Relaxed structures: Pnma LaLuO3(100) on Fm-3m Na2S(110)

2 cells of LaLuO3(100) on 3 of Na2S(110), with [010] along [1-1-2]; the film is strained by −2.9% and −4.4% in the plane and +3.3% along its normal. The learned potential PET-MAD placed the film on the substrate, for up to three pairs of terminations. DFT then relaxed up to 6 Å on each side of the interface, with the rest of the substrate held and the rest of the film rigid, and the same atoms of each slab alone.

The interface (28 La, 28 Lu, 48 Na, 84 O and 24 S atoms), relaxed in r2SCAN+rVV10:
212
Lattice="4.5791 6.4759 0 -9.1583 6.4759 0 0 0 51.84" pbc="T T F"
Na 0.003 1.747 6.745
Na -4.576 8.223 6.745
Na 0.003 8.223 6.745
S -2.285 3.237 6.774
Na -4.575 4.723 6.752
Na 0.004 4.723 6.752
S -6.864 9.713 6.774
S -2.285 9.713 6.774
Na -4.575 11.199 6.752
S 0 0.001 8.926
S -4.579 6.477 8.926
S 0 6.477 8.926
Na -2.289 1.627 9.006
Na -2.29 4.849 9.004
Na 2.289 4.849 9.004
Na -6.868 8.103 9.006
Na -2.289 8.103 9.006
Na -2.29 11.325 9.004
Na 0 1.619 11.275
S -2.29 3.238 11.275
S 2.29 3.238 11.275
Na -4.579 4.857 11.275
Na 0 4.857 11.275
Na -4.579 8.095 11.275
Na 0 8.095 11.275
S -2.29 9.714 11.275
Na -4.579 11.333 11.275
S 0 0 13.564
Na -2.29 1.619 13.564
Na -6.869 4.857 13.564
Na -2.29 4.857 13.564
Na 2.29 4.857 13.564
S -4.579 6.476 13.564
S 0 6.476 13.564
Na -6.869 8.095 13.564
Na -2.29 8.095 13.564
Na 0 1.619 15.854
S -2.29 3.238 15.854
S 2.29 3.238 15.854
Na -4.579 4.857 15.854
Na 0 4.857 15.854
Na -4.579 8.095 15.854
Na 0 8.095 15.854
S -2.29 9.714 15.854
Na -4.579 11.333 15.854
S 0 0 18.143
Na -2.29 1.619 18.143
Na -6.869 4.857 18.143
Na -2.29 4.857 18.143
Na 2.29 4.857 18.143
S -4.579 6.476 18.143
S 0 6.476 18.143
Na -6.869 8.095 18.143
Na -2.29 8.095 18.143
Na -4.549 8.316 20.152
Na -0.009 4.824 20.278
Na -0.058 8.174 20.256
S -2.258 3.193 20.372
Na 0.002 1.684 20.55
S -6.81 9.747 20.527
S -2.368 9.803 20.462
Na -4.663 11.525 20.549
Na -4.485 4.693 20.771
S -0.223 6.52 22.247
Na -1.764 4.577 22.828
Na 1.782 8.146 22.758
Na -2.594 11.214 22.776
S 0.053 0.302 22.93
Na 2.008 5.131 22.938
Na -6.639 8.357 22.859
Na -2.051 8.244 22.966
S -4.387 4.281 23.702
O -5.5 7.709 24.708
O -3.268 10.607 24.797
O -0.816 4.399 24.891
O 1.372 7.44 24.915
O 2.422 4.366 25.117
O -2.32 7.751 25.252
La -7.467 6.48 25.528
Lu -4.036 6.443 25.689
La -2.622 3.107 25.809
Lu 2.916 6.354 25.795
Lu -1.629 9.768 25.809
Lu 0.719 3.333 25.872
La -0.503 6.478 25.917
O -0.664 1.741 26.001
La -4.925 9.59 26.076
O -5.704 5.293 26.344
O -2.835 5.153 27.026
O -7.313 8.352 27.038
O -4.546 12.214 27.03
O 0.009 9.103 27.066
O 1.921 6.659 27.641
O -4.46 7.473 27.581
O 0.117 4.176 27.653
O -2.729 9.858 27.654
O -0.989 6.822 28.434
La -0.326 1.474 28.478
La -4.938 4.766 28.524
O -5.587 10.064 28.522
Lu -1.57 4.844 28.833
Lu 0.693 8.014 28.839
Lu -6.143 8.052 28.833
Lu -3.871 11.25 28.851
O -2.186 2.813 28.966
La 1.809 4.847 29.245
O -6.795 6.061 29.163
La -2.788 8.07 29.188
O 1.321 2.206 30.052
O -3.229 5.431 30.073
O 4.123 6.167 30.053
O -0.405 9.399 30.082
O -0.448 4.559 30.725
O 1.312 7.052 30.724
O -5.027 7.797 30.725
O -3.268 10.29 30.724
La -2.769 3.221 31.541
La -7.348 6.459 31.541
O 2.433 4.397 31.599
O -2.146 7.635 31.599
Lu 0.731 3.173 31.917
Lu -3.848 6.411 31.917
Lu 3.022 6.41 31.916
Lu -1.557 9.648 31.916
O -0.969 1.944 32.237
O -5.548 5.183 32.237
La -0.343 6.361 32.289
La -4.922 9.599 32.289
O -2.663 5.024 33.102
O -7.242 8.262 33.102
O 0.156 9.003 33.101
O -4.423 12.241 33.101
O 0.154 4.146 33.807
O 1.914 6.641 33.805
O -4.425 7.383 33.807
O -2.665 9.879 33.805
La -0.342 1.504 34.62
La -4.921 4.741 34.62
O -0.967 6.803 34.672
O -5.546 10.041 34.672
Lu -1.558 4.792 34.991
Lu -6.138 8.03 34.991
Lu 0.733 8.031 34.989
Lu -3.846 11.269 34.989
O -2.143 2.779 35.311
O -6.722 6.016 35.311
La 1.807 4.842 35.365
La -2.772 8.08 35.365
O 1.309 2.197 36.183
O -3.27 5.434 36.183
O 4.136 6.179 36.184
O -0.443 9.417 36.184
O -0.448 4.559 36.878
O 1.312 7.052 36.877
O -5.027 7.797 36.878
O -3.268 10.29 36.877
La -2.769 3.221 37.694
La -7.348 6.459 37.694
O 2.433 4.397 37.752
O -2.146 7.635 37.752
Lu 0.731 3.173 38.07
Lu -3.848 6.411 38.07
Lu 3.022 6.41 38.069
Lu -1.557 9.648 38.069
O -0.969 1.944 38.39
O -5.548 5.183 38.39
La -0.343 6.361 38.441
La -4.922 9.599 38.441
O -2.663 5.024 39.255
O -7.242 8.262 39.255
O 0.156 9.003 39.254
O -4.423 12.241 39.254
O 0.154 4.146 39.959
O 1.914 6.641 39.958
O -4.425 7.383 39.959
O -2.665 9.879 39.958
La -0.337 1.506 40.733
La -4.916 4.744 40.733
O -0.958 6.803 40.854
O -5.537 10.041 40.854
Lu -1.539 4.777 41.167
Lu -6.118 8.014 41.167
Lu 0.759 8.025 41.167
Lu -3.82 11.263 41.167
O -2.115 2.764 41.505
O -6.694 6.002 41.505
La 1.787 4.862 41.569
La -2.792 8.1 41.569
O 1.314 2.219 42.308
O -3.265 5.457 42.308
O 4.12 6.187 42.307
O -0.459 9.425 42.307
O -0.344 4.544 42.993
O 1.377 6.978 42.993
O -4.923 7.782 42.993
O -3.202 10.215 42.993
La -2.69 3.17 43.983
La -7.269 6.408 43.983
O 2.289 4.507 44.068
O -2.291 7.745 44.068
Lu 0.773 3.016 44.165
Lu -3.806 6.254 44.165
Lu 3.189 6.432 44.165
Lu -1.39 9.67 44.165
La -0.43 6.43 44.56
La -5.009 9.668 44.56
O -0.949 1.938 44.687
O -5.528 5.176 44.687
O -2.277 5.133 45.121
O -6.856 8.371 45.121
O 0.175 8.6 45.122
O -4.404 11.838 45.122

The strained slab of Pnma LaLuO3(100) alone (28 La, 28 Lu and 84 O atoms), relaxed in r2SCAN+rVV10:
140
Lattice="4.5791 6.4759 0 -9.1583 6.4759 0 0 0 33.6" pbc="T T F"
O -0.848 4.464 6.709
O 1.285 7.48 6.709
O -5.427 7.702 6.709
O -3.294 10.718 6.709
O 2.385 4.439 7.123
O -2.194 7.678 7.123
La -2.697 3.176 7.276
La -7.277 6.414 7.276
O -0.758 1.805 7.637
Lu 0.68 3.347 7.64
O -5.338 5.043 7.637
Lu 2.847 6.412 7.641
Lu -3.9 6.585 7.64
Lu -1.732 9.65 7.641
La -0.441 6.438 7.835
La -5.02 9.676 7.835
O -2.774 5.082 8.823
O -7.353 8.32 8.823
O 0.06 9.089 8.823
O -4.519 12.327 8.823
O 0.124 4.14 9.481
O 1.913 6.671 9.481
O -4.455 7.378 9.481
O -2.666 9.909 9.481
La -0.321 1.497 10.241
La -4.9 4.735 10.241
O -0.99 6.826 10.314
O -5.569 10.064 10.313
Lu -1.577 4.822 10.636
Lu 0.703 8.049 10.637
Lu -6.157 8.06 10.636
Lu -3.876 11.287 10.637
O -2.164 2.8 10.898
O -6.744 6.038 10.898
La 1.801 4.852 11.052
La -2.778 8.09 11.052
O 1.321 2.196 11.858
O -3.258 5.434 11.858
O 4.146 6.193 11.858
O -0.433 9.431 11.858
O -0.449 4.571 12.529
O 1.31 7.064 12.528
O -5.028 7.809 12.529
O -3.269 10.302 12.528
La -2.77 3.233 13.345
La -7.35 6.471 13.345
O 2.432 4.409 13.403
O -2.147 7.647 13.403
Lu 0.73 3.184 13.721
Lu -3.849 6.422 13.721
Lu 3.02 6.421 13.72
Lu -1.559 9.659 13.72
O -0.97 1.956 14.041
O -5.549 5.194 14.041
La -0.344 6.372 14.092
La -4.923 9.61 14.092
O -2.664 5.036 14.906
O -7.243 8.274 14.906
O 0.154 9.014 14.905
O -4.425 12.252 14.905
O 0.153 4.157 15.61
O 1.913 6.652 15.609
O -4.426 7.395 15.61
O -2.666 9.89 15.609
La -0.343 1.515 16.424
La -4.923 4.753 16.424
O -0.968 6.815 16.476
O -5.547 10.053 16.476
Lu -1.56 4.804 16.795
Lu -6.139 8.042 16.795
Lu 0.732 8.043 16.793
Lu -3.847 11.281 16.793
O -2.144 2.79 17.115
O -6.723 6.028 17.115
La 1.806 4.853 17.169
La -2.774 8.091 17.169
O 1.308 2.208 17.987
O -3.272 5.446 17.987
O 4.134 6.191 17.988
O -0.445 9.429 17.988
O -0.449 4.571 18.682
O 1.31 7.064 18.68
O -5.028 7.809 18.682
O -3.269 10.302 18.68
La -2.77 3.233 19.498
La -7.35 6.471 19.498
O 2.432 4.409 19.556
O -2.147 7.647 19.556
Lu 0.73 3.184 19.874
Lu -3.849 6.422 19.874
Lu 3.02 6.421 19.873
Lu -1.559 9.659 19.873
O -0.97 1.956 20.194
O -5.549 5.194 20.194
La -0.344 6.372 20.245
La -4.923 9.61 20.245
O -2.664 5.036 21.059
O -7.243 8.274 21.059
O 0.154 9.014 21.058
O -4.425 12.252 21.058
O 0.153 4.157 21.763
O 1.913 6.652 21.762
O -4.426 7.395 21.763
O -2.666 9.89 21.762
La -0.338 1.517 22.537
La -4.917 4.755 22.537
O -0.959 6.814 22.658
O -5.538 10.052 22.658
Lu -1.54 4.788 22.971
Lu -6.12 8.026 22.971
Lu 0.757 8.037 22.971
Lu -3.822 11.275 22.971
O -2.117 2.776 23.309
O -6.696 6.014 23.309
La 1.786 4.873 23.373
La -2.793 8.111 23.373
O 1.313 2.23 24.112
O -3.267 5.468 24.112
O 4.119 6.198 24.111
O -0.46 9.436 24.111
O -0.345 4.555 24.797
O 1.376 6.989 24.797
O -4.924 7.793 24.797
O -3.204 10.227 24.797
La -2.691 3.182 25.787
La -7.271 6.42 25.787
O 2.287 4.519 25.872
O -2.292 7.757 25.872
Lu 0.772 3.028 25.969
Lu -3.807 6.266 25.969
Lu 3.188 6.444 25.969
Lu -1.391 9.682 25.969
La -0.432 6.441 26.363
La -5.011 9.679 26.363
O -0.95 1.95 26.491
O -5.529 5.188 26.491
O -2.279 5.144 26.925
O -6.858 8.382 26.925
O 0.174 8.611 26.926
O -4.405 11.849 26.926
